Relaxed structures: amorphous Si oxynitride with 58% N

A learned potential made each cell by melting and quenching, and DFT then relaxed it at 0 K.

A cell of the glass, with its volume free (N36O26Si40), relaxed in r2SCAN+rVV10:
102
Lattice="10.4976 0 0 0 10.4976 0 0 0 10.4976" pbc="T T T"
Si 4.457 3.146 0.117
Si 1.664 4.036 0.23
O 0.713 0.925 0.432
N 2.809 2.777 0.449
N 9.267 5.243 0.428
N 7.483 8 0.415
O 2.247 5.656 0.52
O 0.214 7.666 0.455
Si 2.287 1.187 0.601
O 5.324 1.861 0.603
Si 6.981 1.669 0.651
N 4.956 4.478 1.032
N 2.661 7.983 1.029
Si 3.428 9.504 1.009
Si 8.252 9.462 0.998
N 7.95 2.974 1.214
N 5.019 9.107 1.224
O 0.597 3.713 1.388
Si 1.331 7 1.421
N 7.109 0.156 1.501
Si 9.989 4.857 1.867
O 2.761 0.284 2.056
O 6.639 6 2.133
O 9.247 9.373 2.282
N 0.498 6.09 2.53
Si 5.903 9.865 2.501
Si 5.64 4.752 2.567
Si 8.165 2.965 2.876
O 4.99 0.559 3.242
N 9.095 4.364 3.205
O 8.999 1.541 3.301
N 6.465 3.466 3.406
Si 6.283 6.929 3.438
N 6.306 8.601 3.537
Si 9.348 10.387 3.582
Si 3.455 0.644 3.692
N 4.855 5.87 3.79
Si 1.016 5.852 4.148
N 2.174 7.155 4.136
N 0.461 9.952 4.131
N 2.419 1.898 4.458
N 7.652 6.757 4.45
Si 8.655 5.361 4.565
N 2.24 4.715 4.654
N 2.881 9.911 4.676
N 8.159 9.998 4.725
Si 3.438 6.01 4.761
Si 1.708 8.663 4.753
Si 1.516 0.512 4.985
O 10.151 5.89 5.026
Si 6.487 3.301 5.122
Si 7.487 8.42 5.077
O 6.645 1.691 5.285
N 7.97 4.101 5.531
Si 2.137 3.274 5.615
Si 7.791 0.697 5.849
O 5.144 3.741 5.975
O 6.189 8.719 6.143
O 9.097 1.595 6.162
O 8.731 8.149 6.311
O 3.469 6.387 6.398
N 0.624 3.21 6.532
N 1.494 8.306 6.452
N 1.055 0.551 6.595
Si 10.431 1.733 7.026
O 3.06 3.19 6.966
Si 7.998 4.301 7.224
O 0.968 5.682 7.209
O 7.668 5.88 7.206
Si 2.088 6.856 7.185
N 7.255 0.264 7.419
Si 4.595 3.216 7.514
O 6.818 3.174 7.547
Si 1.615 9.698 7.457
Si 8.389 7.265 7.588
Si 6.454 9.273 7.655
O 3.194 10.002 7.665
Si 0.349 4.311 7.849
N 4.94 1.593 8.171
Si 6.697 1.665 8.25
N 9.228 4.026 8.365
O 7.167 8.01 8.368
O 10.211 1.484 8.618
Si 4.18 0.147 8.769
N 9.448 7.088 8.9
N 2.088 7.24 8.88
N 0.656 9.483 8.868
N 5.437 9.511 9.039
N 4.645 4.059 9.096
O 1.237 4.064 9.204
Si 0.414 7.847 9.325
N 7.533 2.109 9.613
Si 10.372 0.276 9.663
N 7.158 5.276 9.786
Si 5.499 5.28 10.03
N 4.833 6.884 9.995
Si 8.256 3.853 10.123
N 3.205 0.101 10.198
Si 8.337 6.522 10.249
Si 3.143 6.947 10.177
Si 5.816 8.353 10.34
O 9.031 10.143 10.25

A cell of the glass, with its volume free (N36O26Si40), relaxed in r2SCAN+rVV10:
102
Lattice="10.6279 0 0 0 10.6279 0 0 0 10.6279" pbc="T T T"
Si 6.252 4.92 0.125
N 9.919 6.29 0.12
O 2.116 6.496 0.053
Si 0.686 7.389 0.241
Si 0.069 2.999 0.293
O 4.812 5.727 0.317
O 3.647 3.164 0.351
O 9.298 3.784 0.352
Si 6.121 10.381 0.37
N 1.938 0.615 0.795
Si 2.027 9.548 0.842
Si 5.071 2.615 0.923
Si 9.096 5.228 1.14
N 5.143 0.909 1.265
N 7.384 5.221 1.422
N 0.907 8.549 1.406
O 6.717 9.261 1.351
N 0.337 2.518 1.941
Si 1.698 1.494 2.309
N 5.452 3.504 2.342
N 9.79 4.96 2.729
Si 6.965 4.203 2.793
Si 4.568 0.881 2.904
N 3.243 2.124 2.937
Si 7.237 9.104 2.853
N 8.076 2.834 3.147
Si 9.802 3.217 3.066
N 8.416 7.914 3.114
O 4.099 9.96 3.177
O 3.987 5.323 3.315
O 7.749 10.596 3.289
O 1.31 0.328 3.383
Si 4.085 3.685 3.359
O 1.707 5.407 3.606
Si 0.174 5.792 3.832
N 6.09 8.132 3.762
O 0.254 7.419 3.887
Si 7.452 1.404 4.031
O 3.313 7.631 3.951
N 5.706 1.32 4.142
Si 4.527 8.669 4.117
N 6.755 5.257 4.208
Si 7.305 6.937 4.153
Si 2.977 6.109 4.336
Si 9.587 8.267 4.306
O 10.537 2.898 4.467
N 9.967 9.836 4.909
Si 0.926 10.499 4.892
N 4.398 3.643 5.017
N 10.597 5.31 5.43
Si 5.036 2.118 5.529
N 8.597 7.1 5.452
N 8.264 1.462 5.578
Si 5.827 4.523 5.574
O 2.112 9.633 5.621
O 4.603 9.092 5.675
O 1.017 1.153 5.884
Si 0.497 2.652 5.949
N 2.777 6.004 6.155
Si 8.816 10.548 6.179
N 6.282 3.01 6.301
N 3.963 1.122 6.365
Si 3.52 10.06 6.352
O 1.641 3.631 6.535
Si 9.383 5.714 6.529
N 7.592 9.469 6.509
Si 1.236 5.232 6.616
Si 7.919 2.817 6.726
N 8.11 4.6 6.818
N 5.582 5.717 6.862
Si 8.474 8.154 6.868
O 10.143 8.394 7.05
O 9.971 2.708 7.121
Si 3.948 5.981 7.493
N 9.741 0.115 7.715
Si 7.086 5.624 7.791
N 0.021 5.659 7.812
N 8.34 6.859 8.015
N 3.653 10.004 8.049
Si 3.939 1.083 8.093
Si 0.007 9.374 8.307
Si 9.598 1.65 8.407
N 8.008 2.255 8.366
O 5.352 1.532 8.703
N 4.009 7.258 8.724
N 3.358 4.853 8.774
N 2.652 1.902 8.896
Si 9.862 6.622 9
O 1.27 10.173 9.022
Si 4.144 8.897 9.217
O 6.83 5.409 9.342
Si 6.752 1.981 9.425
N 0.087 8.055 9.363
Si 2.786 3.469 9.621
Si 1.482 0.964 9.75
N 10.565 1.724 9.795
O 5.554 9.459 9.786
Si 3.533 6.138 9.979
O 7.248 0.708 10.327
O 1.333 3.821 10.3
N 6.23 3.211 10.477
O 3.274 9.013 10.62

A cell of the glass, with its volume free (N36O26Si40), relaxed in r2SCAN+rVV10:
102
Lattice="10.7617 0 0 0 10.7617 0 0 0 10.7617" pbc="T T T"
O 4.677 2.823 0.117
N 0.579 7.035 0.434
N 7.493 3.672 0.55
O 2.806 5.209 0.467
Si 7.63 5.397 0.488
O 9.501 9.216 0.544
O 0.416 2.932 0.583
N 8.795 6.622 0.618
N 2.795 9.505 0.905
Si 4.269 10.388 1.217
N 5.936 9.932 1.597
Si 4.253 2.545 1.673
Si 1.243 2.416 1.869
O 3.981 0.993 1.954
N 2.754 3.24 2.032
O 4.634 5.262 2.03
Si 3.006 4.947 2.092
Si 0.662 7.09 2.142
N 1.142 0.73 2.202
Si 9.546 9.435 2.226
Si 1.748 9.914 2.226
Si 7.139 3.62 2.253
N 7.292 5.497 2.263
Si 8.574 6.778 2.332
N 0.43 8.793 2.521
O 5.577 7.503 2.555
N 5.611 2.892 2.675
N 2.009 6.234 2.66
N 8.094 8.404 2.738
Si 5.736 5.969 2.943
Si 6.356 8.886 2.865
N 9.351 0.185 2.971
N 10.042 6.444 3.122
O 0.313 2.764 3.194
O 2.966 9.704 3.348
Si 0.017 1.153 3.611
N 7.738 3.157 3.758
Si 6.204 2.442 4.258
N 3.319 4.726 4.281
Si 2.41 6.111 4.296
Si 8.485 0.536 4.418
N 5.437 9.266 4.404
N 5.961 5.47 4.552
O 3.332 7.429 4.631
Si 3.69 9.019 4.611
O 0.86 0.156 4.686
N 6.761 0.91 4.659
Si 10.22 6.148 4.837
N 9.648 1.695 4.939
Si 8.847 3.188 5.071
O 1.002 5.769 5.083
Si 4.636 4.592 5.233
N 8.123 9.803 5.185
N 8.994 4.978 5.272
Si 6.44 10.188 5.42
Si 7.367 5.615 5.58
O 7.403 7.248 5.56
N 5.419 3.1 5.708
Si 8.555 8.339 5.749
N 10.016 7.546 5.901
N 2.957 9.676 6.048
Si 1.512 10.721 6.116
O 8.004 2.798 6.441
O 1.903 1.407 6.747
O 4.162 5.549 6.719
O 2.095 7.139 6.833
O 2.01 4.144 7.033
O 6.221 9.932 7.045
Si 6.62 3.268 7.076
N 6.766 5.006 7.08
N 0.689 9.518 7.195
Si 2.243 8.711 7.269
Si 2.516 5.641 7.377
Si 10.298 8.284 7.491
O 8.512 8.698 7.482
Si 2.129 2.646 7.765
Si 5.488 5.789 7.83
Si 6.887 8.825 8.036
N 5.926 7.397 8.111
O 3.626 2.58 8.401
N 6.334 2.78 8.704
O 2.751 8.95 8.768
O 1.047 2.541 8.909
N 2.225 6.029 8.991
N 10.363 7.449 8.971
N 4.688 4.988 9.14
Si 4.788 3.24 9.324
N 9.15 2.499 9.397
O 10.642 4.786 9.604
Si 0.684 6.167 9.707
Si 10.592 3.13 9.826
N 6.903 8.978 9.754
Si 7.637 2.435 9.94
Si 5.906 7.538 9.858
Si 3.556 5.952 10.051
Si 3.504 9.064 10.175
N 4.651 10.377 10.267
O 6.547 6.157 10.37
N 4.29 7.507 10.356
O 7.125 0.963 10.555
Si 9.867 7.768 10.631
Si 6.328 10.332 10.677
